Relaxed structures: Fd-3m ZnRh2O4(110) on F-43m BeSe(110)

1 cell of ZnRh2O4(110) on 3 of BeSe(110), with [1-10] along [1-1-2]; the film is strained by +5.0% and +5.0% in the plane and −4.3% along its normal. The learned potential PET-MAD placed the film on the substrate, for up to three pairs of terminations. DFT then relaxed up to 6 Å on each side of the interface, with the rest of the substrate held and the rest of the film rigid, and the same atoms of each slab alone.

The interface (30 Be, 64 O, 32 Rh, 30 Se and 16 Zn atoms), relaxed in r2SCAN+rVV10:
172
Lattice="3.6455 5.1555 0 -7.291 5.1555 0 0 0 53.76" pbc="T T F"
Se 0.002 1.208 6.632
Se -3.643 6.363 6.632
Se 0.002 6.363 6.632
Be -1.821 2.209 7.179
Be -5.466 7.365 7.179
Be -1.821 7.365 7.179
Be 0.003 0.011 8.51
Be -3.643 5.167 8.51
Be 0.003 5.167 8.51
Se -5.467 3.871 8.572
Se -1.821 3.871 8.572
Se 1.824 3.871 8.572
Se 0.001 1.28 10.379
Be -1.821 2.573 10.401
Se -3.645 6.436 10.379
Se 0.001 6.436 10.379
Be -5.467 7.729 10.401
Be -1.821 7.729 10.401
Be 0 0 12.2
Se -5.468 3.867 12.2
Se -1.823 3.867 12.2
Se 1.823 3.867 12.2
Be -3.646 5.155 12.2
Be 0 5.155 12.2
Se 0 1.289 14.023
Be -1.823 2.578 14.023
Be 1.823 2.578 14.023
Se -3.646 6.444 14.023
Se 0 6.444 14.023
Be -1.823 7.733 14.023
Be 0 0 15.846
Se -5.468 3.867 15.846
Se -1.823 3.867 15.846
Se 1.823 3.867 15.846
Be -3.646 5.155 15.846
Be 0 5.155 15.846
Se 0 1.289 17.668
Be -1.823 2.578 17.668
Be 1.823 2.578 17.668
Se -3.646 6.444 17.668
Se 0 6.444 17.668
Be -1.823 7.733 17.668
Se -5.464 3.873 19.491
Se -1.841 3.864 19.461
Se 1.808 3.887 19.506
Be -3.643 5.144 19.495
Be -0.065 5.2 19.529
Be -3.624 10.28 19.463
Be -5.482 7.558 21.079
Be -1.93 2.469 21.181
Se -0.025 1.274 21.251
Se -0.068 6.384 21.342
Be -1.749 7.787 21.338
Se -3.63 6.464 21.379
Se -1.921 3.501 23.068
Be 0.161 0.314 23.234
Be -3.052 5.268 23.209
Se -2.03 8.887 23.286
Se 1.712 4.311 23.716
Be -0.385 4.555 24.105
O 0.319 1.348 24.381
Rh -4.981 5.846 24.419
O -2.951 5.766 24.624
Zn -2.684 7.59 25.477
Zn -2.626 3.65 25.633
O -0.718 4.38 25.593
Rh 0.889 3.009 25.661
Rh 2.718 5.571 25.673
O 1.076 6.829 25.73
O -4.779 7.096 25.904
O -3.083 9.472 26.083
O 1.593 4.415 26.929
O 0.093 1.623 27.048
Rh -5.498 5.585 27.041
Rh 0.015 5.691 26.97
O -3.782 4.419 27.108
O -1.663 6.875 27.093
O -0.983 4.509 28.426
Rh -2.709 5.639 28.41
O -4.451 6.754 28.442
O 0.74 6.934 28.447
Rh -0.886 8.204 28.44
Zn -4.465 8.812 28.353
Zn -0.989 2.478 28.471
O -2.515 9.46 28.506
O -3.728 4.424 29.748
O -1.676 6.835 29.748
Rh -5.437 5.627 29.85
Rh 0.03 5.629 29.848
O 0.148 1.678 29.949
O 1.738 4.424 29.948
Rh 0.945 3.052 31.287
Zn -2.669 3.668 31.287
O -0.701 4.343 31.286
Rh 2.765 5.629 31.287
O 1.001 6.739 31.286
O -4.703 6.915 31.287
Zn -2.736 7.587 31.287
O -2.762 9.672 31.288
O 0.147 1.679 32.625
O 1.74 4.424 32.625
Rh -5.438 5.629 32.725
Rh 0.031 5.627 32.727
O -3.73 4.424 32.825
O -1.674 6.833 32.827
Zn -0.913 2.432 34.164
O -0.94 4.516 34.165
Rh -2.704 5.629 34.164
O -4.467 6.739 34.163
O 0.765 6.915 34.164
Rh -0.878 8.207 34.164
Zn -4.491 8.824 34.164
O -2.523 9.498 34.163
O -3.728 4.424 35.502
O -1.676 6.835 35.502
Rh -5.437 5.627 35.604
Rh 0.03 5.629 35.602
O 0.148 1.678 35.703
O 1.738 4.424 35.702
Rh 0.945 3.052 37.041
Zn -2.669 3.668 37.041
O -0.701 4.343 37.04
Rh 2.765 5.629 37.041
O 1.001 6.739 37.04
O -4.703 6.915 37.041
Zn -2.736 7.587 37.041
O -2.762 9.672 37.042
O 0.147 1.679 38.379
O 1.74 4.424 38.38
Rh -5.438 5.629 38.479
Rh 0.031 5.627 38.481
O -3.73 4.424 38.579
O -1.674 6.833 38.581
Zn -0.913 2.432 39.918
O -0.94 4.516 39.919
Rh -2.704 5.629 39.918
O -4.467 6.739 39.917
O 0.765 6.915 39.918
Rh -0.878 8.207 39.918
Zn -4.491 8.824 39.918
O -2.523 9.498 39.917
O -3.728 4.424 41.257
O -1.676 6.835 41.256
Rh -5.437 5.627 41.358
Rh 0.03 5.629 41.356
O 0.148 1.678 41.458
O 1.738 4.424 41.456
Rh 0.954 3.049 42.789
Zn -2.704 3.694 42.773
O -0.702 4.336 42.788
Rh 2.771 5.619 42.789
O 1.008 6.752 42.79
O -4.717 6.915 42.795
Zn -2.796 7.625 42.774
O -2.764 9.673 42.796
O 0.152 1.677 44.145
O 1.73 4.427 44.104
Rh 0.044 5.619 44.194
O -3.753 4.437 44.332
Rh -5.43 5.62 44.308
O -1.634 6.807 44.275
Zn -1.099 2.555 45.281
O -0.935 4.476 45.632
Rh -2.682 5.657 45.626
O -4.339 6.746 45.58
O 0.793 6.918 45.637
Rh -0.905 8.173 45.626
O -2.484 9.37 45.576
Zn -4.393 8.754 45.747
O -1.492 6.7 46.844
Rh 0.271 5.449 46.939
O 1.769 4.397 47.102

The strained slab of Fd-3m ZnRh2O4(110) alone (64 O, 32 Rh and 16 Zn atoms), relaxed in r2SCAN+rVV10:
112
Lattice="3.6455 5.1555 0 -7.291 5.1555 0 0 0 36" pbc="T T F"
O -3.69 4.397 6.535
Rh -5.178 5.447 6.704
O 0.365 1.528 6.754
Zn -2.559 3.596 7.899
Rh 0.907 3.013 8.006
O -0.653 4.229 8.035
Rh 2.792 5.678 8.006
O 1.126 6.744 8.035
O -4.689 6.93 8.013
O -2.767 9.648 8.014
Zn -2.963 7.747 8.383
O 1.705 4.448 9.299
Rh 0.039 5.626 9.304
O 0.204 1.643 9.366
Rh -5.414 5.615 9.439
O -3.733 4.427 9.515
O -1.678 6.841 9.477
Zn -0.975 2.477 10.834
O -0.946 4.515 10.811
Rh -2.693 5.621 10.821
O -4.434 6.773 10.826
O 0.759 6.925 10.812
Rh -0.866 8.204 10.822
Zn -4.523 8.851 10.833
O -2.534 9.461 10.828
O -3.727 4.427 12.146
O -1.675 6.837 12.145
Rh -5.436 5.629 12.247
Rh 0.031 5.631 12.245
O 0.149 1.68 12.347
O 1.739 4.426 12.346
Rh 0.946 3.054 13.684
Zn -2.668 3.671 13.684
O -0.7 4.346 13.683
Rh 2.765 5.632 13.684
O 1.002 6.741 13.683
O -4.702 6.918 13.684
Zn -2.735 7.59 13.684
O -2.761 9.674 13.685
O 0.148 1.682 15.022
O 1.741 4.427 15.023
Rh -5.437 5.631 15.123
Rh 0.032 5.629 15.124
O -3.729 4.426 15.223
O -1.673 6.836 15.224
Zn -0.912 2.434 16.562
O -0.939 4.519 16.562
Rh -2.703 5.632 16.561
O -4.466 6.741 16.56
O 0.766 6.918 16.561
Rh -0.877 8.21 16.561
Zn -4.49 8.827 16.562
O -2.523 9.501 16.561
O -3.727 4.427 17.9
O -1.675 6.837 17.899
Rh -5.436 5.629 18.001
Rh 0.031 5.631 18
O 0.149 1.68 18.101
O 1.739 4.426 18.1
Rh 0.946 3.054 19.438
Zn -2.668 3.671 19.439
O -0.7 4.346 19.438
Rh 2.765 5.632 19.438
O 1.002 6.741 19.437
O -4.702 6.918 19.438
Zn -2.735 7.59 19.439
O -2.761 9.674 19.439
O 0.148 1.682 20.776
O 1.741 4.427 20.777
Rh -5.437 5.631 20.877
Rh 0.032 5.629 20.879
O -3.729 4.426 20.977
O -1.673 6.836 20.978
Zn -0.912 2.434 22.316
O -0.939 4.519 22.317
Rh -2.703 5.632 22.316
O -4.466 6.741 22.314
O 0.766 6.918 22.316
Rh -0.877 8.21 22.315
Zn -4.49 8.827 22.316
O -2.523 9.501 22.315
O -3.727 4.427 23.654
O -1.675 6.837 23.653
Rh -5.436 5.629 23.756
Rh 0.031 5.631 23.754
O 0.149 1.68 23.855
O 1.739 4.426 23.854
Rh 0.954 3.052 25.186
Zn -2.703 3.696 25.171
O -0.701 4.338 25.186
Rh 2.772 5.621 25.187
O 1.009 6.755 25.188
O -4.716 6.917 25.193
Zn -2.795 7.627 25.172
O -2.763 9.676 25.194
O 0.153 1.679 26.543
O 1.731 4.429 26.502
Rh 0.045 5.621 26.591
O -3.752 4.439 26.73
Rh -5.429 5.622 26.706
O -1.633 6.81 26.672
Zn -1.098 2.558 27.679
O -0.934 4.479 28.03
Rh -2.681 5.66 28.024
O -4.338 6.749 27.978
O 0.794 6.921 28.035
Rh -0.904 8.176 28.023
O -2.483 9.373 27.973
Zn -4.392 8.757 28.145
O -1.491 6.703 29.241
Rh 0.272 5.452 29.337
O 1.77 4.399 29.5

The interface (30 Be, 64 O, 32 Rh, 30 Se and 16 Zn atoms), relaxed in r2SCAN+rVV10:
172
Lattice="3.6455 5.1555 0 -7.291 5.1555 0 0 0 53.76" pbc="T T F"
Se 0.002 1.208 6.55
Se -3.643 6.363 6.55
Se 0.002 6.363 6.55
Be -1.821 2.209 7.098
Be -5.466 7.365 7.098
Be -1.821 7.365 7.098
Be 0.003 0.011 8.428
Be -3.643 5.167 8.428
Be 0.003 5.167 8.428
Se -5.467 3.871 8.491
Se -1.821 3.871 8.491
Se 1.824 3.871 8.491
Se 0.001 1.28 10.298
Be -1.821 2.573 10.32
Se -3.645 6.436 10.298
Se 0.001 6.436 10.298
Be -5.467 7.729 10.32
Be -1.821 7.729 10.32
Be 0 0 12.119
Se -5.468 3.867 12.119
Se -1.823 3.867 12.119
Se 1.823 3.867 12.119
Be -3.646 5.155 12.119
Be 0 5.155 12.119
Se 0 1.289 13.942
Be -1.823 2.578 13.942
Be 1.823 2.578 13.942
Se -3.646 6.444 13.942
Se 0 6.444 13.942
Be -1.823 7.733 13.942
Be 0 0 15.765
Se -5.468 3.867 15.765
Se -1.823 3.867 15.765
Se 1.823 3.867 15.765
Be -3.646 5.155 15.765
Be 0 5.155 15.765
Se 0 1.289 17.587
Be -1.823 2.578 17.587
Be 1.823 2.578 17.587
Se -3.646 6.444 17.587
Se 0 6.444 17.587
Be -1.823 7.733 17.587
Se 1.817 3.908 19.312
Se -1.828 3.839 19.43
Be -3.613 5.141 19.405
Be -3.628 10.296 19.366
Se -5.447 3.865 19.465
Be -0.043 5.181 19.458
Be -5.381 7.67 20.993
Se 0.022 1.35 21.136
Se -3.58 6.434 21.198
Be -1.889 2.553 21.268
Se -0.046 6.394 21.374
Be -1.788 7.767 21.351
Be -3.547 10.168 22.648
Se 1.968 3.85 22.663
Se -1.885 3.536 23.237
Be 0.062 4.687 23.181
Be -3.702 5.574 23.282
Se -5.425 4.111 23.369
O -3.517 6.655 24.339
Rh -1.59 5.831 24.386
Zn -5.094 7.735 24.572
O 0.156 4.972 24.681
O -0.938 7.22 25.57
Rh -2.602 8.296 25.576
Rh -0.738 3.401 25.656
O 0.843 2.047 25.755
O 2.965 4.285 25.751
O -2.17 4.748 25.863
Rh 0.088 0.587 27.028
O -1.527 1.919 26.997
O -5.556 4.445 26.995
Zn 0.171 6.395 26.977
Rh 1.943 3.176 27.144
Zn -3.591 5.192 27.117
O -3.589 7.231 27.096
O 0.219 4.264 27.194
O 0.865 1.933 28.419
O 2.999 4.398 28.406
Rh -0.819 3.15 28.514
Rh -2.602 8.333 28.497
O -2.531 4.361 28.623
O -0.915 7.112 28.604
O -1.778 2.052 29.936
Rh -3.542 3.161 29.937
O -5.306 4.274 29.938
O -0.077 4.447 29.936
Zn 1.891 5.122 29.937
Rh -1.722 5.739 29.937
Zn -5.333 6.359 29.937
O -3.365 7.031 29.937
O -2.518 4.366 31.276
O -0.924 7.111 31.275
Rh -0.809 3.163 31.377
Rh -2.63 8.317 31.375
O 0.897 1.957 31.477
O 2.953 4.366 31.476
Rh 0.101 0.583 32.814
O -1.542 1.875 32.814
Rh 1.926 3.161 32.814
O 0.162 4.274 32.815
O -5.545 4.447 32.813
Zn -3.577 5.122 32.814
Zn 0.136 6.359 32.814
O -3.601 7.207 32.813
O 0.899 1.956 34.152
O 2.951 4.366 34.153
Rh -0.807 3.161 34.252
Rh -2.631 8.319 34.254
O -2.515 4.366 34.353
O -0.926 7.113 34.354
O -1.778 2.052 35.69
Rh -3.542 3.161 35.691
O -5.306 4.274 35.692
O -0.077 4.447 35.69
Zn 1.891 5.122 35.691
Rh -1.722 5.739 35.691
Zn -5.333 6.359 35.691
O -3.365 7.031 35.691
O -2.518 4.366 37.03
O -0.924 7.111 37.029
Rh -0.809 3.163 37.131
Rh -2.63 8.317 37.129
O 0.897 1.957 37.231
O 2.953 4.366 37.23
Rh 0.101 0.583 38.568
O -1.542 1.875 38.568
Rh 1.926 3.161 38.568
O 0.162 4.274 38.569
O -5.545 4.447 38.568
Zn -3.577 5.122 38.568
Zn 0.136 6.359 38.569
O -3.601 7.207 38.567
O 0.899 1.956 39.906
O 2.951 4.366 39.907
Rh -0.807 3.161 40.006
Rh -2.631 8.319 40.008
O -2.515 4.366 40.107
O -0.926 7.113 40.108
O -1.778 2.052 41.444
Rh -3.542 3.161 41.445
O -5.306 4.274 41.446
O -0.077 4.447 41.444
Zn 1.891 5.122 41.445
Rh -1.722 5.739 41.445
Zn -5.333 6.359 41.445
O -3.365 7.031 41.445
O -2.513 4.372 42.782
O -0.93 7.108 42.771
Rh -0.802 3.186 42.881
Rh -2.644 8.3 42.891
O 0.901 1.985 42.988
O 2.961 4.349 42.967
Rh 0.128 0.606 44.292
O -1.493 1.921 44.342
Rh 1.906 3.154 44.327
O 0.171 4.332 44.315
O -5.58 4.435 44.307
Zn 0.099 6.358 44.305
O -3.658 7.148 44.295
Zn -3.552 5.121 44.374
O 0.802 2.019 45.62
Rh -0.866 3.211 45.748
O 3.041 4.306 45.662
Rh -2.515 8.277 45.723
O -0.861 7.117 45.823
O -2.578 4.301 45.879
Zn 2.462 5.694 46.675
Rh -3.573 3.131 47.074
O -1.747 2.148 47.212
O -5.289 3.928 47.18

The strained slab of Fd-3m ZnRh2O4(110) alone (64 O, 32 Rh and 16 Zn atoms), relaxed in r2SCAN+rVV10:
112
Lattice="3.6455 5.1555 0 -7.291 5.1555 0 0 0 38.4" pbc="T T F"
O -3.244 7.066 7.74
O -0.243 4.464 7.783
Rh -1.649 5.72 7.87
Zn -4.947 7.032 8.255
O -2.455 4.464 9.093
O -0.951 7.072 9.052
Rh -0.846 3.253 9.15
Rh -2.552 8.293 9.173
O 0.838 1.998 9.252
O -4.242 9.458 9.299
Zn 0.165 6.373 10.532
Rh 0.107 0.56 10.583
O -1.562 1.802 10.613
Rh 1.943 3.19 10.61
O 0.152 4.239 10.586
O -5.48 4.498 10.614
Zn -3.546 5.102 10.604
O -3.577 7.229 10.573
O 0.88 1.959 11.934
O 2.99 4.37 11.924
Rh -0.812 3.141 12.013
Rh -2.6 8.327 12.02
O -2.508 4.36 12.127
O -0.914 7.111 12.117
O -1.77 2.049 13.445
Rh -3.534 3.158 13.446
O -5.298 4.272 13.447
O -0.069 4.445 13.446
Zn 1.899 5.119 13.446
Rh -1.714 5.736 13.446
Zn -5.325 6.356 13.447
O -3.357 7.028 13.446
O -2.51 4.364 14.785
O -0.916 7.109 14.784
Rh -0.801 3.161 14.886
Rh -2.622 8.314 14.884
O 0.905 1.955 14.986
O 2.961 4.364 14.985
Rh 0.108 0.581 16.323
O -1.534 1.873 16.323
Rh 1.934 3.158 16.323
O 0.17 4.272 16.324
O -5.537 4.445 16.323
Zn -3.569 5.119 16.323
Zn 0.144 6.356 16.323
O -3.593 7.205 16.322
O 0.906 1.953 17.661
O 2.959 4.364 17.662
Rh -0.799 3.159 17.762
Rh -2.624 8.316 17.764
O -2.508 4.364 17.862
O -0.918 7.11 17.863
O -1.77 2.049 19.199
Rh -3.534 3.158 19.2
O -5.298 4.272 19.201
O -0.069 4.445 19.2
Zn 1.899 5.119 19.201
Rh -1.714 5.736 19.2
Zn -5.325 6.356 19.201
O -3.357 7.028 19.2
O -2.51 4.364 20.539
O -0.916 7.109 20.538
Rh -0.801 3.161 20.64
Rh -2.622 8.314 20.639
O 0.905 1.955 20.74
O 2.961 4.364 20.739
Rh 0.108 0.581 22.077
O -1.534 1.873 22.077
Rh 1.934 3.158 22.078
O 0.17 4.272 22.078
O -5.537 4.445 22.077
Zn -3.569 5.119 22.078
Zn 0.144 6.356 22.078
O -3.593 7.205 22.076
O 0.906 1.953 23.415
O 2.959 4.364 23.416
Rh -0.799 3.159 23.516
Rh -2.624 8.316 23.518
O -2.508 4.364 23.616
O -0.918 7.11 23.617
O -1.77 2.049 24.953
Rh -3.534 3.158 24.954
O -5.298 4.272 24.956
O -0.069 4.445 24.954
Zn 1.899 5.119 24.955
Rh -1.714 5.736 24.954
Zn -5.325 6.356 24.955
O -3.357 7.028 24.954
O -2.505 4.37 26.291
O -0.922 7.106 26.28
Rh -0.794 3.183 26.39
Rh -2.636 8.297 26.4
O 0.909 1.982 26.498
O 2.969 4.346 26.476
Rh 0.136 0.603 27.801
Rh 1.914 3.152 27.836
O 0.179 4.329 27.824
O -5.573 4.433 27.817
Zn 0.107 6.356 27.814
O -3.65 7.145 27.804
O -1.485 1.919 27.851
Zn -3.544 5.119 27.883
O 0.81 2.017 29.129
Rh -2.507 8.275 29.232
O -4.242 9.459 29.171
Rh -0.858 3.208 29.257
O -0.853 7.114 29.332
O -2.57 4.299 29.388
Zn 2.47 5.691 30.184
Rh -3.565 3.129 30.583
O -1.739 2.146 30.721
O -5.281 3.926 30.689

The interface (30 Be, 64 O, 32 Rh, 30 Se and 16 Zn atoms), relaxed in r2SCAN+rVV10:
172
Lattice="3.6455 5.1555 0 -7.291 5.1555 0 0 0 56" pbc="T T F"
Se 0.002 1.208 7.325
Se -3.643 6.363 7.325
Se 0.002 6.363 7.325
Be -1.821 2.209 7.873
Be -5.466 7.365 7.873
Be -1.821 7.365 7.873
Be 0.003 0.011 9.203
Be -3.643 5.167 9.203
Be 0.003 5.167 9.203
Se -5.467 3.871 9.265
Se -1.821 3.871 9.265
Se 1.824 3.871 9.265
Se 0.001 1.28 11.072
Be -1.821 2.573 11.094
Se -3.645 6.436 11.072
Se 0.001 6.436 11.072
Be -5.467 7.729 11.094
Be -1.821 7.729 11.094
Be 0 0 12.893
Se -5.468 3.867 12.893
Se -1.823 3.867 12.893
Se 1.823 3.867 12.893
Be -3.646 5.155 12.893
Be 0 5.155 12.893
Se 0 1.289 14.716
Be -1.823 2.578 14.716
Be 1.823 2.578 14.716
Se -3.646 6.444 14.716
Se 0 6.444 14.716
Be -1.823 7.733 14.716
Be 0 0 16.539
Se -5.468 3.867 16.539
Se -1.823 3.867 16.539
Se 1.823 3.867 16.539
Be -3.646 5.155 16.539
Be 0 5.155 16.539
Se 0 1.289 18.362
Be -1.823 2.578 18.362
Be 1.823 2.578 18.362
Se -3.646 6.444 18.362
Se 0 6.444 18.362
Be -1.823 7.733 18.362
Se 1.831 3.862 20.144
Be 0.011 5.15 20.147
Be 0.001 0.026 20.23
Se -5.48 3.879 20.188
Se -1.805 3.86 20.2
Be -3.641 5.147 20.179
Be 1.78 2.519 21.922
Se -0.007 6.534 21.925
Be -1.737 2.541 22.029
Se -3.639 6.442 22.027
Se 0.023 1.224 22.135
Be -1.835 7.798 22.053
Be -0.056 4.96 23.341
Be -3.696 4.856 23.507
Se 1.798 3.968 23.576
Se -1.784 3.827 23.929
Se -1.712 8.809 24.001
Be -3.5 10.05 24.359
Rh 0.297 3.219 25.288
O -0.023 0.131 25.806
O -5.285 7.704 25.918
O -0.662 2.641 27.089
Rh -6.3 6.496 27.087
Rh -4.494 9.078 27.087
O 1.107 5.091 27.179
O -4.714 5.291 27.202
O -2.816 7.965 27.191
Zn -2.358 1.783 27.476
Zn -3.029 6.119 27.551
O 1.768 2.72 28.429
O -7.129 5.155 28.425
Rh -5.433 3.932 28.452
Rh 0.072 3.939 28.454
O -3.709 2.723 28.566
O -1.656 5.135 28.57
Zn -0.91 0.733 29.933
O -0.94 2.791 29.898
Rh -2.68 3.925 29.906
O -4.42 5.053 29.918
O 0.783 5.229 29.916
Rh -0.857 6.502 29.907
Zn -4.455 7.11 29.94
O -2.5 7.765 29.912
O -3.709 2.713 31.228
O -1.652 5.13 31.229
Rh -5.414 3.92 31.328
Rh 0.052 3.92 31.33
O 1.758 2.714 31.43
O -7.12 5.128 31.428
Zn -2.646 1.965 32.767
O -0.672 2.634 32.768
O 1.022 5.041 32.767
O -4.691 5.205 32.766
Zn -2.717 5.877 32.767
Rh -6.325 6.498 32.767
O -2.738 7.957 32.766
Rh -4.504 9.079 32.767
O 1.759 2.713 34.105
O -7.12 5.13 34.106
Rh -5.417 3.92 34.207
Rh 0.054 3.92 34.205
O -3.711 2.714 34.307
O -1.652 5.128 34.305
Zn -0.895 0.722 35.644
O -0.915 2.802 35.643
Rh -2.681 3.923 35.644
O -4.447 5.041 35.644
O 0.777 5.205 35.643
Rh -0.857 6.498 35.644
Zn -4.469 7.12 35.644
O -2.495 7.79 35.645
O -3.709 2.713 36.982
O -1.652 5.13 36.983
Rh -5.414 3.92 37.082
Rh 0.052 3.92 37.084
O 1.758 2.714 37.184
O -7.12 5.128 37.182
Zn -2.646 1.965 38.521
O -0.672 2.634 38.522
O 1.022 5.041 38.521
O -4.691 5.205 38.52
Zn -2.717 5.877 38.521
Rh -6.325 6.498 38.521
O -2.738 7.957 38.52
Rh -4.504 9.079 38.521
O 1.759 2.713 39.859
O -7.12 5.13 39.86
Rh -5.417 3.92 39.961
Rh 0.054 3.92 39.959
O -3.711 2.714 40.061
O -1.652 5.128 40.06
Zn -0.895 0.722 41.398
O -0.915 2.802 41.397
Rh -2.681 3.923 41.398
O -4.447 5.041 41.398
O 0.777 5.205 41.397
Rh -0.857 6.498 41.398
Zn -4.469 7.12 41.398
O -2.495 7.79 41.399
O -3.709 2.713 42.736
O -1.652 5.13 42.737
Rh -5.414 3.92 42.836
Rh 0.052 3.92 42.838
O 1.758 2.714 42.938
O -7.12 5.128 42.937
Zn -2.707 5.869 44.24
Zn -2.676 1.981 44.258
O -0.675 2.615 44.261
O 1.041 5.04 44.26
O -4.687 5.198 44.289
Rh -6.327 6.496 44.268
O -2.729 7.965 44.288
Rh -4.501 9.078 44.268
O 1.776 2.704 45.625
O -7.148 5.146 45.618
Rh -5.421 3.926 45.739
Rh 0.041 3.925 45.73
O -3.722 2.725 45.803
O -1.65 5.122 45.77
Zn -1.267 0.984 46.604
Zn -4.236 6.952 46.772
O -1.011 2.813 47.011
O 0.739 5.287 47.013
Rh -2.649 3.94 47.154
O -4.465 5.054 47.176
Rh -0.868 6.457 47.154
O -2.522 7.807 47.178
O -1.836 5.253 48.301
O -3.704 2.707 48.411
Rh -5.253 3.792 48.662

The strained slab of Fd-3m ZnRh2O4(110) alone (64 O, 32 Rh and 16 Zn atoms), relaxed in r2SCAN+rVV10:
112
Lattice="3.6455 5.1555 0 -7.291 5.1555 0 0 0 38.4" pbc="T T F"
Rh 0.278 3.808 7.62
O 1.806 2.71 7.91
O -0.049 0.156 8.021
O -0.67 2.656 9.17
O 1.032 5.064 9.171
Rh -6.309 6.48 9.157
Rh -4.451 9.104 9.158
O -4.706 5.308 9.298
O -2.812 7.986 9.297
Zn -2.35 1.786 9.585
Zn -3.058 6.15 9.723
O 1.767 2.739 10.52
O -7.102 5.143 10.531
Rh -5.407 3.945 10.566
Rh 0.075 3.934 10.578
O -3.683 2.726 10.684
O -1.655 5.158 10.691
O -0.911 2.808 12.017
Rh -2.662 3.938 12.03
O -4.401 5.065 12.03
O 0.808 5.239 12.016
Rh -0.84 6.515 12.029
Zn -4.466 7.146 12.038
O -2.482 7.778 12.029
Zn -0.874 0.737 12.051
O -3.69 2.729 13.351
O -1.633 5.146 13.352
Rh -5.395 3.935 13.452
Rh 0.07 3.936 13.454
O 1.776 2.73 13.553
O -7.101 5.144 13.552
Zn -2.627 1.98 14.891
O -0.653 2.65 14.892
O 1.04 5.057 14.89
O -4.673 5.221 14.889
Zn -2.699 5.893 14.891
Rh -6.306 6.514 14.891
O -2.719 7.973 14.89
Rh -4.485 9.094 14.89
O 1.778 2.729 16.228
O -7.101 5.146 16.229
Rh -5.398 3.936 16.331
Rh 0.073 3.935 16.329
O -3.692 2.73 16.43
O -1.633 5.144 16.429
Zn -0.876 0.738 17.768
O -0.896 2.818 17.767
Rh -2.662 3.939 17.767
O -4.428 5.057 17.768
O 0.796 5.221 17.767
Rh -0.838 6.514 17.768
Zn -4.45 7.136 17.768
O -2.476 7.806 17.769
O -3.69 2.729 19.105
O -1.633 5.146 19.106
Rh -5.395 3.935 19.206
Rh 0.07 3.936 19.208
O 1.776 2.73 19.307
O -7.101 5.144 19.306
Zn -2.627 1.98 20.645
O -0.653 2.65 20.646
O 1.04 5.057 20.645
O -4.673 5.221 20.644
Zn -2.699 5.893 20.645
Rh -6.306 6.514 20.645
O -2.719 7.973 20.644
Rh -4.485 9.094 20.645
O 1.778 2.729 21.983
O -7.101 5.146 21.983
Rh -5.398 3.936 22.085
Rh 0.073 3.935 22.083
O -3.692 2.73 22.184
O -1.633 5.144 22.183
Zn -0.876 0.738 23.522
O -0.896 2.818 23.521
Rh -2.662 3.939 23.522
O -4.428 5.057 23.522
O 0.796 5.221 23.521
Rh -0.838 6.514 23.522
Zn -4.45 7.136 23.522
O -2.476 7.806 23.523
O -3.69 2.729 24.86
O -1.633 5.146 24.86
Rh -5.395 3.935 24.96
Rh 0.07 3.936 24.962
O 1.776 2.73 25.061
O -7.101 5.144 25.06
Zn -2.657 1.996 26.382
O -0.656 2.631 26.384
O 1.06 5.056 26.384
O -4.668 5.213 26.412
Zn -2.688 5.884 26.364
Rh -6.308 6.511 26.392
O -2.71 7.98 26.412
Rh -4.482 9.094 26.392
O 1.795 2.719 27.749
O -7.129 5.162 27.741
O -3.703 2.74 27.927
Rh -5.402 3.941 27.862
Rh 0.06 3.941 27.853
O -1.631 5.137 27.893
Zn -1.248 1 28.728
Zn -4.217 6.968 28.895
O -0.992 2.829 29.135
O 0.758 5.302 29.136
Rh -2.63 3.956 29.278
O -4.446 5.07 29.3
Rh -0.849 6.473 29.278
O -2.503 7.822 29.301
O -1.817 5.269 30.425
O -3.685 2.722 30.535
Rh -5.234 3.808 30.785
